Relaxed point defects in Sr2Ca2As2O (I4/mmm)

Each is one defect in a periodic cell, named by the atoms that it adds and removes. Nearby atoms may have rearranged, and its site needn't be the most stable one. Unless it was free, the lattice is the bulk crystal's, which may come from another functional.

One O vacancy (As14Ca14O6Sr14, charge +1, atomic moments summing to 0.2 μB), relaxed in r2SCAN+rVV10:
48
Lattice="9.1996 -4.5998 0 2.2999 6.8997 -8.0283 2.2999 6.8997 8.0283" pbc="T T T"
As 4.57 4.63 -5.933
As 9.227 4.569 -5.935
Sr 6.895 2.301 -5.285
Sr 6.909 6.895 -5.285
Sr 2.302 6.897 -5.126
Sr 9.193 0 -2.744
Sr 4.607 4.591 -2.732
Sr 9.195 4.604 -2.73
Sr 4.61 9.198 -2.746
As 2.27 2.265 -2.099
As 6.894 2.292 -2.12
As 2.303 6.894 -2.081
As 6.911 6.896 -2.123
As 11.536 6.924 -2.101
Ca 9.199 -2.224 -0.003
Ca 2.373 0.004 -0.004
O 4.6 -0.004 -0.004
Ca 6.892 0.014 -0.004
O 9.197 -0.001 -0.002
Ca 4.605 2.309 -0.004
Ca 9.19 2.299 -0.003
Ca 2.308 4.613 -0.002
O 4.601 4.596 -0.001
Ca 6.901 4.598 -0.004
O 9.2 4.599 -0.006
Ca 11.494 4.583 -0.004
Ca 4.612 6.896 -0.004
Ca 9.196 6.887 -0.003
O 4.605 9.196 -0.004
Ca 6.91 9.181 -0.002
O 9.202 9.2 -0.001
Ca 11.429 9.191 -0.002
Ca 4.603 11.42 -0.004
As 2.264 2.271 2.093
As 6.891 2.299 2.115
As 2.3 6.901 2.075
As 6.907 6.903 2.113
As 11.534 6.93 2.093
Sr 9.191 -0.002 2.74
Sr 4.607 4.591 2.723
Sr 9.195 4.604 2.725
Sr 4.609 9.195 2.738
Sr 2.3 6.898 5.118
Sr 6.894 2.3 5.278
Sr 6.908 6.895 5.279
As 4.576 4.626 5.929
As 9.231 4.565 5.927
Ca 6.901 4.598 8.025

One As vacancy (As13Ca14O7Sr14, charge +3), relaxed in r2SCAN+rVV10:
48
Lattice="9.1996 -4.5998 0 2.2999 6.8997 -8.0283 2.2999 6.8997 8.0283" pbc="T T T"
Ca 6.903 4.601 -8.019
O 2.303 6.901 -8.008
As 4.587 4.629 -5.899
As 9.223 4.573 -5.897
Sr 2.304 6.89 -5.446
Sr 6.956 2.292 -5.309
Sr 6.857 6.907 -5.303
Sr 9.04 -0.182 -2.731
Sr 4.772 4.419 -2.75
Sr 9.026 4.78 -2.74
Sr 4.768 9.373 -2.732
As 7.019 2.286 -2.129
As 2.323 2.378 -2.127
As 11.491 6.812 -2.133
As 6.786 6.905 -2.125
O 9.229 0.019 -0.09
O 4.585 4.62 -0.078
O 9.216 4.584 -0.079
O 4.577 9.187 -0.083
Ca 9.177 -2.305 -0.018
Ca 2.319 0.02 -0.04
O 4.612 0.007 -0.021
Ca 6.898 -0.034 0.031
Ca 4.638 2.289 0.021
Ca 6.9 4.597 0.026
Ca 9.166 6.913 0.022
Ca 6.908 9.235 0.029
O 9.194 9.194 -0.018
Ca 11.488 9.176 -0.039
Ca 4.626 11.508 -0.013
Ca 9.078 2.292 0.126
Ca 2.304 4.456 0.128
Ca 11.5 4.745 0.133
Ca 4.724 6.912 0.119
As 2.3 6.9 1.944
As 2.286 2.275 2.148
As 6.88 2.298 2.131
As 6.927 6.903 2.129
As 11.507 6.923 2.149
Sr 4.654 4.603 2.747
Sr 9.163 -0.046 2.768
Sr 9.154 4.585 2.759
Sr 4.635 9.248 2.769
Sr 11.5 2.307 5.238
Sr 6.881 2.304 5.296
Sr 6.925 6.892 5.298
As 9.187 4.537 5.905
As 4.615 4.652 5.903

One Sr vacancy (As14Ca14O7Sr13, charge -2), loosely relaxed in r2SCAN+rVV10:
48
Lattice="9.1996 -4.5998 0 2.2999 6.8997 -8.0283 2.2999 6.8997 8.0283" pbc="T T T"
Ca 6.901 4.597 -8.027
As 4.681 4.505 -5.933
As 9.121 4.696 -5.933
Sr 6.889 2.275 -5.301
Sr 6.908 6.921 -5.299
Sr 9.285 0.046 -2.782
Sr 9.304 4.485 -2.82
Sr 4.497 4.706 -2.822
Sr 4.529 9.148 -2.784
As 2.315 2.311 -2.131
As 6.908 2.297 -2.137
As 6.901 6.887 -2.134
As 11.498 6.878 -2.128
As 2.304 6.901 -2.032
Ca 6.903 4.597 -0.064
O 4.568 0.016 -0.033
Ca 6.895 -0.009 -0.029
O 9.195 -0.021 0.04
Ca 4.587 2.318 -0.032
Ca 9.213 2.285 0.005
Ca 2.305 4.603 0.004
O 4.617 4.618 -0.035
O 9.189 4.576 -0.036
Ca 11.5 4.591 0.006
Ca 4.589 6.908 0.004
Ca 9.217 6.876 -0.034
O 4.61 9.216 0.029
Ca 6.912 9.203 -0.026
O 9.241 9.178 -0.028
Ca 9.207 -2.343 0.131
Ca 4.601 11.537 0.134
Ca 2.246 -0.002 0.177
Ca 11.564 9.199 0.178
As 6.913 2.316 2.11
As 2.392 2.392 2.109
As 11.407 6.814 2.106
As 6.884 6.886 2.109
As 2.3 6.898 2.152
Sr 9.208 -0.005 2.727
Sr 4.614 4.593 2.732
Sr 9.192 4.6 2.731
Sr 4.596 9.202 2.725
Sr 6.941 2.303 5.321
Sr 2.301 6.901 5.335
Sr 6.856 6.895 5.322
As 4.602 4.584 5.912
As 9.201 4.607 5.911
O 2.305 6.9 7.806

One Ca vacancy (As14Ca13O7Sr14, charge -2), loosely relaxed in r2SCAN+rVV10:
48
Lattice="9.1996 -4.5998 0 2.2999 6.8997 -8.0283 2.2999 6.8997 8.0283" pbc="T T T"
As 4.562 4.615 -5.924
As 9.072 4.614 -5.816
Sr 11.476 2.412 -5.4
Sr 6.916 2.309 -5.293
Sr 6.902 6.895 -5.307
Sr 4.577 4.599 -2.752
Sr 9.198 4.606 -2.716
Sr 4.597 9.207 -2.706
Sr 9.219 -0.115 -2.642
As 2.426 2.291 -2.213
As 11.498 6.908 -2.151
As 6.937 2.297 -2.118
As 2.301 6.897 -2.145
As 6.901 6.898 -2.106
Ca 6.996 -0.253 -0.002
O 4.598 0.003 -0.003
O 9.206 0.075 -0.01
Ca 2.199 0.265 -0.005
Ca 4.754 2.27 -0.005
Ca 9.204 2.285 -0.002
Ca 2.213 4.331 -0.004
O 4.59 4.578 -0.012
O 9.205 4.626 -0.002
Ca 11.5 4.605 -0.001
Ca 6.909 4.656 -0.002
Ca 4.502 6.86 -0.001
Ca 9.298 6.947 -0.005
Ca 6.891 9.149 -0.002
O 4.595 9.18 0.006
O 9.21 9.229 -0.001
Ca 11.586 9.475 0
Ca 4.59 11.518 -0.002
Ca 9.044 11.536 0.002
O 4.592 13.729 -0.007
As 6.925 2.307 2.117
As 11.498 2.3 2.14
As 6.904 6.905 2.103
As 11.491 6.915 2.139
As 2.425 2.292 2.213
Sr 9.213 -0.11 2.622
Sr 4.575 4.608 2.726
Sr 9.209 4.601 2.713
Sr 4.597 9.207 2.719
Sr 6.918 2.299 5.288
Sr 6.894 6.91 5.308
Sr 11.482 2.421 5.392
As 9.07 4.61 5.82
As 4.571 4.607 5.911

One interstitial O atom (As14Ca14O8Sr14, charge -2), relaxed in r2SCAN+rVV10:
50
Lattice="9.1996 -4.5998 0 2.2999 6.8997 -8.0283 2.2999 6.8997 8.0283" pbc="T T T"
Ca 6.834 4.603 -7.976
As 4.557 4.61 -5.898
As 9.191 4.614 -5.886
Sr 6.918 2.275 -5.299
Sr 11.468 2.273 -5.311
Sr 6.901 6.896 -5.285
Sr 9.191 -0.273 -2.849
Sr 4.639 4.562 -2.726
Sr 9.192 4.597 -2.731
Sr 4.608 9.201 -2.731
As 2.325 6.874 -2.162
As 11.476 6.92 -2.165
As 6.924 2.272 -2.119
As 6.904 6.893 -2.102
As 2.498 2.278 -1.98
Ca 9.229 2.256 -0.072
Ca 2.323 4.546 -0.064
O 9.226 4.585 -0.078
Ca 11.5 4.599 -0.068
O 4.575 9.212 -0.078
Ca 11.477 9.253 -0.069
Ca 4.573 11.542 -0.073
O 9.2 -4.56 -0.002
Ca 2.301 0.026 -0.004
Ca 6.9 -0.029 -0.007
O 9.2 -0.04 0.001
O 4.652 4.592 0.014
Ca 4.599 6.89 -0.002
Ca 9.202 6.907 -0.003
O 9.15 9.205 0.018
Ca 9.198 -2.301 0.054
O 4.601 0 0.111
Ca 4.668 2.292 0.053
Ca 6.948 4.596 0.078
Ca 6.853 9.202 0.076
As 2.306 6.731 1.94
As 11.49 7.069 1.945
As 2.304 2.287 2.142
As 6.934 2.301 2.13
As 6.897 6.901 2.127
Sr 9.229 0.025 2.715
Sr 4.581 4.62 2.728
Sr 9.48 4.578 2.842
Sr 4.328 9.215 2.835
O 11.502 4.602 4.014
Sr 11.51 2.576 5.177
Sr 6.863 2.337 5.305
Sr 6.903 6.896 5.289
As 4.579 4.617 5.913
As 9.007 4.619 6.05

One interstitial O atom (As14Ca14O8Sr14, charge -1, atomic moments summing to 0.6 μB), relaxed in r2SCAN+rVV10:
50
Lattice="9.1996 -4.5998 0 2.2999 6.8997 -8.0283 2.2999 6.8997 8.0283" pbc="T T T"
O 11.49 2.315 -7.984
Ca 6.851 4.592 -7.983
As 4.565 4.595 -5.894
As 9.193 4.58 -5.879
Sr 6.889 2.296 -5.294
Sr 2.312 6.889 -5.308
Sr 6.899 6.879 -5.286
Sr 9.191 -0.171 -2.781
Sr 4.632 4.567 -2.715
Sr 9.194 4.576 -2.731
Sr 4.609 9.183 -2.728
As 6.911 2.265 -2.107
As 2.323 6.874 -2.144
As 6.902 6.887 -2.105
As 11.491 6.918 -2.12
As 2.426 2.268 -1.995
Ca 11.484 9.247 -0.071
Ca 4.605 11.529 -0.107
Ca 2.295 0.005 -0.007
Ca 6.899 -0.033 0.011
O 9.199 -0.045 0.025
Ca 4.644 2.279 0.043
Ca 9.218 2.253 -0.036
Ca 2.318 4.551 -0.034
O 4.637 4.581 0.007
O 9.221 4.577 -0.042
Ca 11.504 4.575 -0.045
Ca 4.607 6.881 0.01
Ca 9.174 6.89 -0.022
O 4.584 9.203 -0.047
O 9.172 9.186 0.033
Ca 9.202 -2.312 0.072
O 4.599 -0.016 0.08
Ca 6.93 4.574 0.054
Ca 6.867 9.191 0.054
As 2.307 6.743 1.993
As 11.494 6.993 2.001
As 2.309 2.282 2.143
As 6.919 2.277 2.138
As 6.904 6.887 2.137
Sr 9.229 0.011 2.742
Sr 4.579 4.605 2.739
Sr 9.36 4.591 2.789
Sr 4.443 9.23 2.79
O 11.496 4.918 3.759
Sr 11.51 2.675 5.097
Sr 6.867 2.312 5.296
Sr 6.894 6.89 5.3
As 4.595 4.606 5.915
As 9.071 4.592 6.027

One interstitial As atom (As15Ca14O7Sr14, charge +1), loosely relaxed in r2SCAN+rVV10:
50
Lattice="9.1996 -4.5998 0 2.2999 6.8997 -8.0283 2.2999 6.8997 8.0283" pbc="T T T"
Ca 6.945 4.598 -7.975
O 2.354 6.894 -7.97
As 4.645 4.598 -5.876
As 9.252 4.664 -5.944
Sr 6.999 2.3 -5.301
Sr 11.476 2.274 -5.288
Sr 6.899 6.926 -5.295
As 9.232 2.424 -3.099
Sr 9.264 -0.434 -2.773
Sr 9.224 5.227 -2.788
Sr 4.65 4.583 -2.739
Sr 4.64 9.269 -2.719
As 2.449 2.235 -2.104
As 2.338 6.841 -2.052
As 6.828 6.972 -2.098
As 11.597 6.989 -2.111
As 6.957 2.248 -2.046
Ca 2.349 -0.016 0.023
O 4.658 -0.002 0.019
Ca 6.962 -0.036 0.031
O 9.265 -0.018 0.014
Ca 9.249 2.31 0.033
Ca 2.349 4.554 0.033
O 4.653 4.593 -0.009
Ca 6.95 4.635 0.021
O 9.233 4.634 0.007
Ca 11.531 4.62 -0.002
O 4.637 9.19 -0.001
Ca 6.94 9.213 0.018
O 9.247 9.203 0.049
Ca 11.554 9.2 -0.004
Ca 4.646 11.493 0.029
Ca 9.253 -2.319 0.084
Ca 4.646 2.289 0.071
Ca 4.647 6.9 0.067
Ca 9.253 6.925 0.125
As 6.941 2.307 2.13
As 11.554 6.804 2.072
As 2.354 6.899 2.131
As 6.951 6.895 2.145
As 2.356 2.293 2.151
Sr 9.282 0.042 2.707
Sr 4.65 4.594 2.747
Sr 9.234 4.557 2.731
Sr 4.684 9.172 2.72
Sr 6.932 2.356 5.313
Sr 6.946 6.813 5.32
Sr 2.38 6.879 5.322
As 9.23 4.532 5.931
As 4.658 4.591 5.924

One interstitial As atom (As15Ca14O7Sr14, charge +3), loosely relaxed in r2SCAN+rVV10:
50
Lattice="9.1996 -4.5998 0 2.2999 6.8997 -8.0283 2.2999 6.8997 8.0283" pbc="T T T"
O 11.439 2.311 -7.969
Ca 6.865 4.601 -8
As 4.546 4.593 -5.857
As 9.153 4.601 -5.899
Sr 11.342 2.334 -5.355
Sr 6.976 6.896 -5.354
Sr 6.902 2.272 -5.282
As 4.565 6.898 -3.422
Sr 9.153 -0.094 -2.727
Sr 4.558 4.052 -2.685
Sr 9.161 4.607 -2.73
Sr 4.543 9.724 -2.677
As 2.454 6.882 -2.153
As 2.234 2.238 -2.06
As 6.965 2.262 -2.096
As 6.686 6.902 -2.145
As 11.351 6.958 -2.097
O 9.157 4.599 -0.093
Ca 9.146 -2.298 0.032
Ca 2.259 0.005 0.039
Ca 6.885 -0.01 -0.011
O 9.198 0.012 -0.025
O 4.571 4.561 0.01
Ca 4.559 6.899 0.029
O 4.542 9.237 0.011
O 9.12 9.195 -0.018
Ca 11.43 9.219 -0.016
O 4.576 -0.007 0.054
Ca 4.58 2.266 0.129
Ca 9.132 2.296 0.089
Ca 2.281 4.573 0.057
Ca 6.855 4.568 0.061
Ca 11.455 4.641 0.061
Ca 9.169 6.905 0.082
Ca 6.832 9.229 0.053
Ca 4.529 11.539 0.13
As 6.877 2.323 2.146
As 11.441 2.294 2.115
As 6.867 6.912 2.126
As 11.435 6.904 2.143
As 2.258 2.325 2.185
Sr 9.102 0.038 2.739
Sr 4.6 4.652 2.75
Sr 9.156 4.6 2.791
Sr 4.508 9.138 2.753
Sr 11.44 2.349 5.325
Sr 6.863 2.39 5.302
Sr 6.871 6.861 5.324
As 9.151 4.602 5.939
As 4.586 4.657 5.968

One interstitial As atom (As15Ca14O7Sr14, charge -1), loosely relaxed in r2SCAN+rVV10:
50
Lattice="9.1996 -4.5998 0 2.2999 6.8997 -8.0283 2.2999 6.8997 8.0283" pbc="T T T"
As 4.507 4.615 -5.935
As 9.173 4.699 -5.945
As 9.192 1.149 -5.697
Sr 6.866 6.882 -5.34
Sr 6.68 2.487 -5.223
Sr 2.498 7.129 -5.212
Sr 9.179 -0.03 -2.858
Sr 4.533 4.593 -2.73
Sr 9.153 4.592 -2.749
Sr 4.631 9.279 -2.694
As 6.851 6.852 -2.176
As 2.321 2.253 -2.132
As 6.826 2.279 -2.116
As 2.311 6.828 -2.135
As 11.472 6.87 -2.083
O 9.157 4.525 -0.175
Ca 9.224 -2.31 -0.083
Ca 2.251 -0.079 -0.085
Ca 9.13 2.24 -0.081
Ca 11.474 4.371 -0.136
O 4.592 4.571 -0.054
Ca 6.904 4.609 -0.083
O 4.608 9.146 -0.132
Ca 6.876 9.16 -0.071
O 9.145 9.18 -0.145
Ca 11.477 9.359 -0.132
O 4.564 -0.042 -0.044
Ca 6.876 -0.046 -0.037
O 9.179 -0.034 -0.01
Ca 4.573 2.264 -0.04
Ca 2.281 4.577 -0.038
Ca 4.613 6.86 -0.048
Ca 9.143 11.466 -0.047
Ca 9.406 6.852 0.276
Ca 4.34 11.476 0.288
As 6.823 2.233 2.084
As 2.334 2.315 2.088
As 2.273 6.732 2.087
As 6.956 6.811 2.103
As 11.448 5.694 2.325
Sr 9.176 -0.037 2.696
Sr 4.584 4.545 2.678
Sr 8.968 4.307 2.813
Sr 4.759 8.938 2.805
Sr 6.818 2.149 5.326
Sr 2.296 6.827 5.282
Sr 6.916 6.837 5.306
As 4.615 4.569 5.846
As 9.152 4.595 5.892
O 11.497 2.302 7.856

One interstitial As atom (As15Ca14O7Sr14, charge +2, atomic moments summing to 0.5 μB), loosely relaxed in r2SCAN+rVV10:
50
Lattice="9.1996 -4.5998 0 2.2999 6.8997 -8.0283 2.2999 6.8997 8.0283" pbc="T T T"
Ca 6.942 4.604 -7.992
O 2.36 6.897 -7.977
As 4.646 4.608 -5.884
As 9.246 4.655 -5.908
Sr 6.918 2.327 -5.339
Sr 2.362 6.891 -5.327
Sr 6.906 6.929 -5.289
As 9.249 2.295 -3.232
Sr 9.264 -0.562 -2.732
Sr 4.643 4.605 -2.735
Sr 9.231 5.151 -2.725
Sr 4.656 9.286 -2.717
As 2.469 2.239 -2.103
As 7.055 2.298 -2.093
As 11.463 2.308 -2.079
As 6.846 6.954 -2.1
As 11.575 6.965 -2.09
O 4.652 4.602 -0.055
Ca 2.362 -0.013 0.006
O 4.674 0.01 -0.01
Ca 6.967 -0.029 0.043
O 9.263 -0.028 0.004
Ca 9.249 2.302 0.039
Ca 2.346 4.56 0.047
Ca 6.951 4.645 0.048
O 9.235 4.633 0.007
Ca 11.529 4.639 0.041
O 4.625 9.194 -0.007
Ca 6.932 9.219 0
Ca 11.549 9.201 0.012
Ca 4.651 11.5 0.032
Ca 9.259 -2.326 0.111
Ca 4.634 2.296 0.079
Ca 4.659 6.907 0.079
Ca 9.237 6.933 0.122
O 9.238 9.209 0.051
As 2.364 2.303 2.147
As 6.938 2.309 2.12
As 2.353 6.908 2.119
As 6.938 6.9 2.143
As 11.547 6.859 2.122
Sr 9.281 0.046 2.735
Sr 9.219 4.554 2.741
Sr 4.697 9.178 2.736
Sr 4.645 4.604 2.767
Sr 6.927 2.338 5.314
Sr 6.94 6.818 5.309
Sr 2.367 6.862 5.319
As 9.211 4.532 5.946
As 4.656 4.598 5.928

One interstitial Sr atom (As14Ca14O7Sr15, charge +2), relaxed in r2SCAN+rVV10:
50
Lattice="9.1996 -4.5998 0 2.2999 6.8997 -8.0283 2.2999 6.8997 8.0283" pbc="T T T"
As 4.665 4.639 -5.969
As 9.215 4.598 -5.98
Sr 6.917 2.34 -5.351
Sr 6.903 6.896 -5.336
Sr 2.335 6.961 -5.334
Sr 9.207 4.625 -2.779
Sr 4.58 4.66 -2.785
Sr 4.599 9.174 -2.78
Sr 9.204 0.475 -2.636
As 2.303 2.307 -2.206
As 6.858 2.357 -2.164
As 6.9 6.896 -2.171
As 11.485 6.823 -2.102
As 2.323 6.97 -2.101
Ca 6.855 4.614 -0.164
Ca 6.949 9.181 -0.161
Ca 9.2 -2.302 -0.1
O 4.602 0 -0.115
O 9.192 0.039 -0.058
Ca 4.586 2.303 -0.062
O 4.572 4.609 -0.054
Ca 2.315 -0.007 -0.041
Ca 6.889 0.003 -0.043
Ca 2.29 4.604 -0.021
O 9.163 4.603 0.032
Ca 11.501 4.598 0.021
Ca 4.594 6.905 -0.026
Ca 9.211 6.889 -0.022
O 4.639 9.19 0.029
O 9.231 9.186 -0.049
Ca 11.514 9.194 -0.025
Ca 9.183 2.336 0.083
Ca 4.619 11.459 0.079
As 2.286 2.303 2.046
As 6.904 6.9 2.034
As 6.83 2.264 2.055
As 11.489 2.283 2.147
As 11.52 6.923 2.143
Sr 8.736 4.587 2.588
Sr 5.06 9.205 2.582
Sr 9.168 -0.067 2.696
Sr 4.594 4.554 2.678
Sr 11.494 4.606 3.978
Sr 6.922 2.235 5.245
Sr 6.903 6.897 5.266
Sr 2.306 6.43 5.389
As 9.193 4.581 5.827
As 4.65 4.537 5.87
Ca 6.918 4.593 7.97
O 2.313 6.859 7.969

One interstitial Ca atom (As14Ca15O7Sr14, charge +2), relaxed in r2SCAN+rVV10:
50
Lattice="9.1996 -4.5998 0 2.2999 6.8997 -8.0283 2.2999 6.8997 8.0283" pbc="T T T"
As 4.667 4.635 -5.973
As 9.212 4.591 -5.982
Sr 6.913 2.332 -5.344
Sr 6.902 6.896 -5.329
Sr 2.339 6.956 -5.331
Sr 9.203 4.621 -2.772
Sr 4.575 4.659 -2.786
Sr 4.598 9.174 -2.772
Sr 9.203 0.442 -2.638
As 2.242 2.307 -2.236
As 6.852 2.351 -2.161
As 6.903 6.898 -2.167
As 11.519 2.366 -2.093
As 11.486 6.825 -2.094
Ca 6.852 4.612 -0.156
Ca 6.951 9.185 -0.154
Ca 9.201 -2.302 -0.105
O 4.602 0 -0.128
Ca 4.576 2.304 -0.066
O 4.564 4.609 -0.053
O 9.239 9.186 -0.051
Ca 2.312 -0.014 -0.04
Ca 6.891 0.011 -0.039
O 9.193 0.042 -0.038
Ca 2.286 4.616 -0.011
O 9.161 4.603 0.02
Ca 11.501 4.597 0.038
Ca 4.599 6.908 -0.027
Ca 9.206 6.886 -0.025
O 4.641 9.19 0.021
Ca 11.518 9.18 -0.013
Ca 9.181 2.339 0.077
Ca 4.622 11.456 0.075
As 2.289 2.309 2.047
As 6.901 6.901 2.034
As 6.832 2.274 2.055
As 11.483 2.345 2.187
As 11.521 6.858 2.188
Sr 8.773 4.59 2.59
Sr 5.028 9.199 2.589
Sr 9.164 -0.061 2.7
Sr 4.594 4.564 2.683
Ca 11.496 4.608 3.987
Sr 6.93 2.238 5.243
Sr 6.902 6.901 5.26
Sr 2.31 6.457 5.387
As 9.26 4.581 5.792
As 4.652 4.54 5.869
Ca 6.929 4.593 7.964
O 2.311 6.855 7.987

O in place of one As atom (As13Ca14O8Sr14, charge +1), loosely relaxed in r2SCAN+rVV10:
49
Lattice="9.1996 -4.5998 0 2.2999 6.8997 -8.0283 2.2999 6.8997 8.0283" pbc="T T T"
O 2.306 6.901 -7.973
As 4.584 4.61 -5.91
As 9.22 4.592 -5.904
Sr 2.303 6.894 -5.406
Sr 6.939 2.27 -5.335
Sr 6.878 6.92 -5.32
Sr 4.725 4.453 -2.763
Sr 9.077 4.75 -2.754
Sr 9.081 -0.15 -2.748
Sr 4.736 9.345 -2.744
As 6.987 2.296 -2.165
As 6.822 6.89 -2.156
As 2.321 2.354 -2.139
As 11.492 6.834 -2.143
O 2.3 6.898 -1.126
O 9.209 0.014 -0.111
Ca 9.33 2.304 -0.115
Ca 11.505 4.447 -0.105
O 4.6 4.603 -0.111
O 9.208 4.597 -0.104
Ca 2.302 4.753 -0.107
Ca 4.475 6.895 -0.117
O 4.601 9.186 -0.092
Ca 4.607 -2.299 0.003
Ca 9.236 -2.269 0.013
Ca 2.31 -0.01 -0.028
O 4.603 0.008 -0.013
Ca 6.91 0.044 0.021
Ca 4.561 2.316 0.017
Ca 6.904 4.595 0.025
Ca 9.247 6.884 0.021
Ca 6.901 9.155 0.018
O 9.207 9.191 -0.014
Ca 11.501 9.207 -0.024
Ca 4.569 11.471 0.01
As 2.293 2.297 2.128
As 6.893 2.312 2.099
As 6.906 6.89 2.089
As 11.522 6.89 2.123
As 2.305 6.902 2.212
Sr 9.226 0.033 2.719
Sr 9.207 4.538 2.713
Sr 4.601 4.655 2.708
Sr 4.582 9.164 2.731
Sr 6.879 2.3 5.279
Sr 2.307 6.897 5.322
Sr 6.921 6.895 5.284
As 4.626 4.617 5.914
As 9.186 4.567 5.908

O in place of one Sr atom (As14Ca14O8Sr13, charge -2), loosely relaxed in r2SCAN+rVV10:
49
Lattice="9.1996 -4.5998 0 2.2999 6.8997 -8.0283 2.2999 6.8997 8.0283" pbc="T T T"
As 4.698 4.466 -5.901
As 8.626 4.637 -5.664
Sr 6.808 2.101 -5.242
Sr 6.811 7.031 -5.225
Sr 9.331 0.075 -2.774
Sr 4.581 4.647 -2.788
Sr 4.543 9.115 -2.749
Sr 9.287 4.441 -2.636
As 2.417 2.273 -2.176
As 11.529 6.766 -2.157
As 6.94 2.233 -2.097
As 6.939 6.857 -2.084
As 2.358 6.866 -2.018
Ca 9.453 -2.342 -0.14
O 4.591 -0.044 -0.064
O 9.288 -0.029 -0.098
Ca 4.678 2.249 -0.044
O 9.228 4.535 0.016
Ca 11.537 4.508 0.047
Ca 2.38 4.603 0.015
O 4.673 4.568 -0.005
Ca 6.947 4.571 -0.007
Ca 4.643 6.861 0.029
Ca 9.343 6.865 -0.006
Ca 6.94 9.13 -0.008
O 9.289 9.137 -0.004
Ca 9.094 11.436 -0.008
Ca 6.958 -0.255 0.09
Ca 9.2 2.217 0.061
O 4.643 9.168 0.078
Ca 4.575 11.502 0.147
Ca 2.276 -0.059 0.178
Ca 11.681 9.443 0.44
O 7.92 -2.084 1.374
As 2.443 2.351 2.099
As 6.917 6.797 2.141
As 11.449 6.805 2.127
As 6.944 2.209 2.153
As 2.328 6.831 2.167
Sr 9.176 -0.273 2.661
Sr 4.62 9.154 2.745
Sr 4.652 4.533 2.756
Sr 9.245 4.537 2.773
Sr 2.263 6.768 5.335
Sr 7.053 2.214 5.371
Sr 6.903 6.831 5.367
As 4.603 4.511 5.924
As 9.217 4.535 5.94
O 2.338 6.855 7.808

O in place of one Sr atom (As14Ca14O8Sr13, charge -4), loosely relaxed in r2SCAN+rVV10:
49
Lattice="9.1996 -4.5998 0 2.2999 6.8997 -8.0283 2.2999 6.8997 8.0283" pbc="T T T"
Ca 6.711 4.646 -7.918
Ca 9.653 2.63 -7.248
As 4.475 4.488 -5.908
As 8.556 4.717 -5.625
Sr 6.746 2.273 -5.253
Sr 6.98 7.1 -5.175
Sr 9.33 0.223 -2.86
Sr 4.582 4.689 -2.775
Sr 9.181 4.457 -2.691
Sr 4.614 9.081 -2.73
As 11.464 6.637 -2.252
As 2.427 2.412 -2.225
As 6.913 2.24 -2.068
As 2.328 6.867 -2.014
As 6.945 6.857 -2.035
Ca 9.244 -2.371 -0.676
Ca 4.588 11.452 -0.062
Ca 6.877 -0.091 0.013
O 9.215 -0.126 -0.047
O 4.591 0.023 -0.003
Ca 4.595 2.276 -0.005
O 9.221 4.548 0.039
Ca 11.51 4.517 -0.022
O 4.661 4.594 -0.043
Ca 6.947 4.571 -0.003
Ca 4.624 6.863 0.033
Ca 9.37 6.927 -0.006
O 4.618 9.149 -0.013
Ca 6.929 9.145 -0.025
O 9.223 9.194 0.049
Ca 2.348 4.561 0.081
Ca 9.228 2.194 0.154
Ca 1.64 0.272 0.965
O 9.101 -3.012 1.387
As 7.013 2.286 2.138
As 11.45 6.818 2.088
As 2.383 6.902 2.088
As 6.927 6.882 2.139
As 2.807 2.534 2.313
Sr 9.12 -0.932 2.511
Sr 9.241 4.598 2.747
Sr 4.575 9.205 2.723
Sr 4.815 4.627 2.813
Sr 2.173 6.514 5.161
Sr 7.103 2.26 5.426
Sr 6.715 6.862 5.477
As 4.625 4.424 5.88
As 9.107 4.652 5.862
O 2.268 6.709 7.482

O in place of one Sr atom (As14Ca14O8Sr13, charge -3, atomic moments summing to 0.5 μB), relaxed in r2SCAN+rVV10:
49
Lattice="9.1996 -4.5998 0 2.2999 6.8997 -8.0283 2.2999 6.8997 8.0283" pbc="T T T"
O 10.779 4.184 -6.326
As 4.548 4.502 -5.891
As 8.618 4.674 -5.697
Ca 2.661 6.964 -5.61
Sr 6.803 6.993 -5.396
Sr 6.829 2.215 -5.26
Sr 9.313 0.008 -2.791
Sr 4.693 4.581 -2.788
Sr 4.672 9.174 -2.769
Sr 9.223 4.506 -2.728
As 2.456 2.395 -2.303
As 11.545 6.777 -2.207
As 2.396 6.884 -2.215
As 6.985 2.227 -2.109
As 6.968 6.843 -2.121
Ca 9.701 -2.509 -0.146
O 9.318 -0.095 -0.05
O 4.766 -0.03 -0.122
Ca 4.556 2.177 -0.076
Ca 11.584 4.579 -0.062
Ca 6.97 9.111 -0.063
Ca 4.779 11.536 -0.05
Ca 6.989 -0.22 -0.035
Ca 9.244 2.215 0.044
Ca 6.971 4.524 -0.016
Ca 2.399 4.619 -0.018
O 4.684 4.555 -0.045
O 9.278 4.554 -0.008
Ca 4.685 6.857 -0.037
Ca 9.356 6.905 -0.042
O 4.675 9.159 -0.049
O 9.261 9.203 -0.035
Ca 8.911 11.595 0.015
Ca 11.618 9.538 0.264
As 7.002 2.239 2.085
As 2.514 2.382 2.143
As 6.96 6.838 2.09
As 2.392 6.882 2.059
As 11.562 6.923 2.064
Sr 9.108 -0.455 2.599
Sr 4.716 4.528 2.687
Sr 9.288 4.563 2.716
Sr 4.642 9.19 2.664
Sr 7.064 2.257 5.304
Sr 2.386 6.774 5.334
Sr 6.827 6.836 5.39
As 4.655 4.425 5.777
As 9.309 4.556 5.872
O 2.293 6.804 7.85
